Relaxed surfaces of GeNi4Te2 (R-3m)

Miller indices refer to the conventional cell with roughly a = 3.9 Å, c = 27.0 Å. A slab's termination, or an adsorbate's site, needn't be the most stable one. Unless it was free, the lattice is the bulk crystal's, which may come from another functional.

A (0001) slab (2 Ge, 8 Ni and 4 Te atoms), relaxed in PBEsol:
14
Lattice="3.8528 0 0 -1.9264 3.3366 0 0 0 29.5566" pbc="T T F"
Te 0 0 7.136
Ni 1.926 1.112 8.324
Ni 0 0 9.595
Ge 0 2.224 10.233
Ni 1.926 1.112 10.875
Ni 0 0 12.136
Te 1.926 1.112 13.341
Te 0 2.224 16.215
Ni 0 0 17.421
Ni 0 2.224 18.681
Ge 1.926 1.112 19.324
Ni 0 0 19.961
Ni 0 2.224 21.232
Te 0 0 22.421
